Relaxed surfaces of Ca2La2CuSb4S12 (P1)

Miller indices refer to the conventional cell with roughly a = 11.8 Å, b = 4.0 Å, c = 10.8 Å, alpha = 90.2°, beta = 90.4°, gamma = 89.9°. A slab's termination, or an adsorbate's site, needn't be the most stable one. Unless it was free, the lattice is the bulk crystal's, which may come from another functional.

A (10-1) slab (4 Ca, 2 Cu, 4 La, 24 S and 8 Sb atoms), relaxed in r2SCAN with the first 20 atoms held:
42
Lattice="3.9528 0 0 0.0848 15.8044 0 0 0 31.4065" pbc="T T F"
S 3.896 13.391 12.174
S 1.934 4.123 12.539
S 3.864 7.463 13.147
Ca 3.891 2.459 13.609
La 3.895 10.374 13.759
S 1.897 0.248 13.898
Sb 3.707 14.142 14.508
S 1.968 12.28 14.91
Sb 2.227 6.817 14.983
S 1.929 9.17 15.608
S 1.751 3.517 15.798
Cu 1.849 1.187 15.983
S 3.79 6.562 16.978
S 3.804 1.013 17.188
Sb 0.023 3.496 17.679
S 3.824 13.782 17.73
Sb 2.055 12.039 18.217
La 1.813 7.941 18.725
S 3.786 10.054 18.976
Ca 1.868 15.571 19.111
S 1.89 10.639 7.867
Cu 1.796 8.502 8.468
S 3.777 7.484 8.746
S 3.924 13.778 8.987
Sb 3.901 11.277 9.471
S 3.87 5.689 9.95
Sb 2.037 3.425 10.265
S 3.86 1.566 10.738
La 1.944 14.914 10.795
Ca 1.899 7.317 11.25
S 1.892 10.082 11.653
S 1.748 2.752 19.691
S 3.736 6.34 20.289
S 1.887 12.831 20.633
S 3.731 0.376 21.264
Ca 3.835 11.025 21.407
La 3.749 3.514 21.765
S 1.834 9.065 21.853
Sb 3.384 7.198 22.566
Sb 1.84 15.722 22.813
S 1.832 5.284 23.063
S 1.767 2.149 23.579

A (10-1) slab (8 Ca, 4 Cu, 8 La, 48 S and 16 Sb atoms), relaxed in r2SCAN with the first 40 atoms held:
84
Lattice="3.9528 0 0 0.1696 31.6088 0 0 0 31.5962" pbc="T T F"
S 3.896 13.391 12.174
S 3.981 29.195 12.174
S 1.934 4.123 12.539
S 2.019 19.928 12.539
S 3.864 7.463 13.147
S 3.949 23.267 13.147
Ca 3.891 2.459 13.609
Ca 3.976 18.264 13.609
La 3.895 10.374 13.759
La 3.98 26.178 13.759
S 1.897 0.248 13.898
S 1.982 16.052 13.898
Sb 3.707 14.142 14.508
Sb 3.792 29.946 14.508
S 1.968 12.28 14.91
S 2.053 28.084 14.91
Sb 2.227 6.817 14.983
Sb 2.312 22.621 14.983
S 1.929 9.17 15.608
S 2.014 24.974 15.608
S 1.751 3.517 15.798
S 1.835 19.322 15.798
Cu 1.849 1.187 15.983
Cu 1.934 16.991 15.983
S 3.79 6.562 16.978
S 3.874 22.366 16.978
S 3.804 1.013 17.188
S 3.889 16.818 17.188
Sb 0.023 3.496 17.679
S 3.824 13.782 17.73
Sb 0.107 19.3 17.679
S 3.909 29.587 17.73
Sb 2.055 12.039 18.217
Sb 2.14 27.843 18.217
La 1.813 7.941 18.725
La 1.898 23.746 18.725
S 3.786 10.054 18.976
S 3.871 25.858 18.976
Ca 1.868 15.571 19.111
Ca 1.953 31.376 19.111
S 0.503 10.033 7.863
Cu 2.521 11.15 7.924
S 1.997 26.84 7.895
Cu 1.962 24.714 8.47
S 3.94 23.927 8.921
S 1.925 13.119 8.96
S 3.99 29.782 8.99
Sb 3.979 27.356 9.519
S 4.01 21.107 9.632
S 3.835 5.429 9.735
Sb 0.443 11.34 9.974
Sb 2.307 3.525 10.201
Sb 2.075 19.47 10.197
S 3.941 17.159 10.835
S 3.837 1.483 10.884
La 2.019 30.887 10.852
La 1.954 15.184 11.019
Ca 1.987 23.163 11.118
Ca 1.869 6.797 11.252
S 1.928 9.849 11.544
S 1.99 25.902 11.705
S 1.686 2.72 19.725
S 1.841 18.484 19.686
S 3.834 22.011 20.225
S 3.73 6.368 20.29
S 1.322 28.889 20.49
S 1.884 12.837 20.617
S 3.824 16.089 21.268
Ca 3.831 11.038 21.405
S 3.581 0.355 21.456
Ca 3.996 26.61 21.601
S 1.95 24.637 21.718
La 3.668 3.559 21.768
S 1.829 9.109 21.838
La 3.846 19.196 21.756
S 2.085 28.422 22.379
Sb 3.519 22.829 22.511
Sb 3.379 7.247 22.569
Sb 1.849 15.615 22.815
S 1.93 20.952 23.046
Sb 1.617 0.054 23.085
S 1.801 5.378 23.059
S 1.66 2.35 23.636
S 1.863 17.836 23.593

A (101) slab (4 Ca, 2 Cu, 4 La, 24 S and 8 Sb atoms), relaxed in r2SCAN with the first 24 atoms held:
42
Lattice="3.9528 0 0 -0.1936 16.0344 0 0 0 32.5845" pbc="T T F"
S 1.844 10.517 12.201
Cu 1.904 2.864 12.318
S 3.858 4.046 12.61
S 1.951 0.698 13.047
S 3.779 7.899 13.657
La 1.728 13.497 13.731
Ca 1.837 5.837 14.04
Sb 2.142 9.663 14.481
S 3.705 11.623 14.931
Sb 3.677 1.116 15.008
S 3.672 14.754 15.525
S 3.793 4.287 15.684
S 1.938 1.332 16.901
S 1.849 6.964 16.92
Sb 2.025 4.599 17.467
S 1.666 10.148 17.844
Sb -0.062 12.018 18.052
La 3.865 -0.001 18.684
Ca 3.806 7.865 18.681
S 1.666 13.812 18.927
S 3.756 5.159 19.517
S 1.899 1.72 20.064
Cu 1.765 10.102 20.182
S 3.719 11.284 20.473
S 1.865 15.02 8.942
S 3.782 11.281 9.049
S 1.797 2.742 9.875
Sb 1.929 12.832 9.974
Sb 0.123 4.59 10.193
Ca 0.063 0.307 10.5
S 1.768 6.736 10.669
La 3.766 8.857 10.922
S 3.721 13.894 11.751
S 1.81 7.939 20.87
Ca 1.68 13.123 21.479
La 1.802 4.805 21.641
S 3.614 15.084 21.688
Sb 2.223 1.02 22.378
S 3.778 2.899 22.855
Sb 3.773 8.399 22.857
S 3.773 6.07 23.405
S 1.797 9.348 24.184

A (100) slab (4 Ca, 2 Cu, 4 La, 24 S and 8 Sb atoms), relaxed in r2SCAN with the first 16 atoms held:
42
Lattice="7.9057 0 0 -0.1392 10.6873 0 0 0 27.4923" pbc="T T F"
S 3.933 0.451 11.905
S 7.885 0.451 11.905
S 1.951 6.768 12.76
S 5.904 6.768 12.76
Sb 2.164 1.975 12.883
Sb 6.117 1.975 12.883
Sb 3.677 8.494 13.781
Sb 7.63 8.494 13.781
S 3.895 3.862 13.859
S 7.848 3.862 13.859
S 1.938 10.033 14.903
S 5.891 10.033 14.903
La 1.922 5.08 15.604
La 5.874 5.08 15.604
S -0.087 7.252 15.894
S 3.866 7.252 15.894
Sb 7.801 7.048 7.962
S 3.842 9.764 8.228
S 1.711 5.84 8.994
S 6.021 5.818 9.032
S -0.109 8.825 9.717
Ca 2.074 0.117 9.928
Ca 5.862 0.141 9.934
S 3.88 8.629 10.023
Cu 2.001 7.489 10.579
Cu 5.833 7.566 10.572
S 5.917 3.044 10.726
S 2.004 3.063 10.726
Ca -0.038 5.013 11.077
Ca 3.938 5.064 11.129
S 2.093 1.865 16.913
S 5.959 1.877 16.931
La 3.898 10.214 16.964
La -0.059 10.195 17.109
S 3.887 5.043 17.997
S 0.081 4.554 18.367
S 5.705 8.83 18.733
S 2.075 8.863 18.734
Sb 6.258 2.836 19.1
Sb 1.859 2.89 19.062
Sb 3.879 7.332 19.339
S 0.087 1.189 19.781

A (001) slab (4 Ca, 2 Cu, 4 La, 24 S and 8 Sb atoms), relaxed in r2SCAN with the first 18 atoms held:
42
Lattice="7.9057 0 0 -0.0544 11.7993 0 0 0 26.3461" pbc="T T F"
S 1.897 6.617 11.463
S 5.85 6.617 11.463
S 3.812 3.491 11.992
S 7.764 3.491 11.992
Sb 0.023 11.567 12.052
Sb 3.975 11.567 12.052
Cu 1.849 8.718 12.363
Cu 5.802 8.718 12.363
Sb 3.622 5.622 13.203
Sb 7.575 5.622 13.203
S 3.804 9.405 13.368
S 7.757 9.405 13.368
S 1.806 0.521 13.9
S 5.758 0.521 13.9
S 1.883 4.522 14.759
S 5.836 4.522 14.759
La 3.811 2.339 15.2
La 7.763 2.339 15.2
Sb 1.92 0.541 8.291
S 7.777 5.495 8.51
S 1.809 9.052 8.48
S 3.897 5.567 8.559
S 3.766 1.832 9.019
S 0.074 1.748 9.157
La 5.818 4.027 9.724
La 1.883 4.05 9.776
Ca 7.772 7.765 9.871
Ca 3.858 7.875 9.897
S 1.899 10.316 10.166
S 5.737 10.312 10.576
Ca 5.669 9.829 15.573
Ca 1.826 9.771 15.656
S 3.995 7.524 15.955
S 0.134 7.14 16.403
S 7.62 11.556 16.637
S 3.755 11.583 16.695
Sb 1.937 5.449 17.075
S 5.74 2.61 17.256
S 1.611 3.009 17.409
Sb 5.718 6.979 17.666
Sb 5.771 0.304 18.13
S 5.899 9.123 18.524

A (101) slab (8 Ca, 4 Cu, 8 La, 48 S and 16 Sb atoms), relaxed in r2SCAN with the first 42 atoms held:
84
Lattice="7.9057 0 0 -0.1936 16.0344 0 0 0 31.9334" pbc="T T F"
S 3.64 15.137 12.44
S 7.593 15.137 12.44
La 1.782 4.7 12.513
La 5.735 4.7 12.513
Ca 1.698 13.075 12.822
Ca 5.651 13.075 12.822
Sb 2.197 0.866 13.263
Sb 6.149 0.866 13.263
S 3.759 2.826 13.714
S 7.712 2.826 13.714
Sb 3.538 8.353 13.791
Sb 7.49 8.353 13.791
S 3.727 5.957 14.308
S 7.68 5.957 14.308
S 3.654 11.524 14.466
S 7.607 11.524 14.466
S 1.799 8.57 15.684
S 5.751 8.57 15.684
S 1.71 14.202 15.702
S 5.663 14.202 15.702
Sb 1.886 11.837 16.25
Sb 5.839 11.837 16.25
S 1.72 1.351 16.627
S 5.673 1.351 16.627
Sb -0.008 3.221 16.834
Sb 3.945 3.221 16.834
La 3.726 7.237 17.467
La 7.679 7.237 17.467
Ca 3.667 15.102 17.464
Ca 7.62 15.102 17.464
S 1.721 5.015 17.71
S 5.674 5.015 17.71
S 3.617 12.396 18.3
S 7.569 12.396 18.3
S 1.76 8.958 18.847
S 5.713 8.958 18.847
Cu 1.819 1.305 18.965
Cu 5.772 1.305 18.965
S 3.774 2.487 19.256
S 7.726 2.487 19.256
S 1.673 15.173 19.694
S 5.626 15.173 19.694
S 1.964 0.736 7.87
S 1.688 6.775 7.854
S 5.526 9.543 8.601
S 1.823 9.994 8.656
Sb 1.746 4.591 8.791
Sb 3.823 11.392 8.822
Sb 7.754 12.38 9.021
S 5.832 14.025 9.392
La 0.044 0.136 9.707
Ca 3.558 7.829 9.652
Ca 7.754 7.877 9.693
La 3.612 16.023 9.665
S 1.661 13.779 9.917
S 3.674 5.08 10.332
S 7.765 5.09 10.363
S 5.838 1.778 10.92
S 1.97 1.813 11.029
Cu 5.735 9.973 10.96
Cu 1.663 10.12 11.044
S 3.773 11.254 11.302
S 7.582 11.312 11.253
S 5.769 7.807 11.804
S 1.758 7.95 11.837
S 3.653 6.321 20.29
S 7.657 6.34 20.311
La 5.599 11.812 20.402
La 1.632 11.94 20.409
Ca 1.73 4.269 20.474
Ca 5.755 4.278 20.631
Sb 6.056 8.13 21.139
Sb 2.096 8.162 21.135
Sb 3.656 15.519 21.406
S 7.581 10.032 21.649
S 3.599 10.079 21.649
Sb 7.298 15.56 21.778
S 7.497 13.194 22.143
S 3.617 13.251 22.09
S 7.758 2.913 22.341
S 3.97 3.366 22.7
S 5.044 5.063 23.356
S 5.557 15.99 23.423
Sb 6.043 2.677 23.944
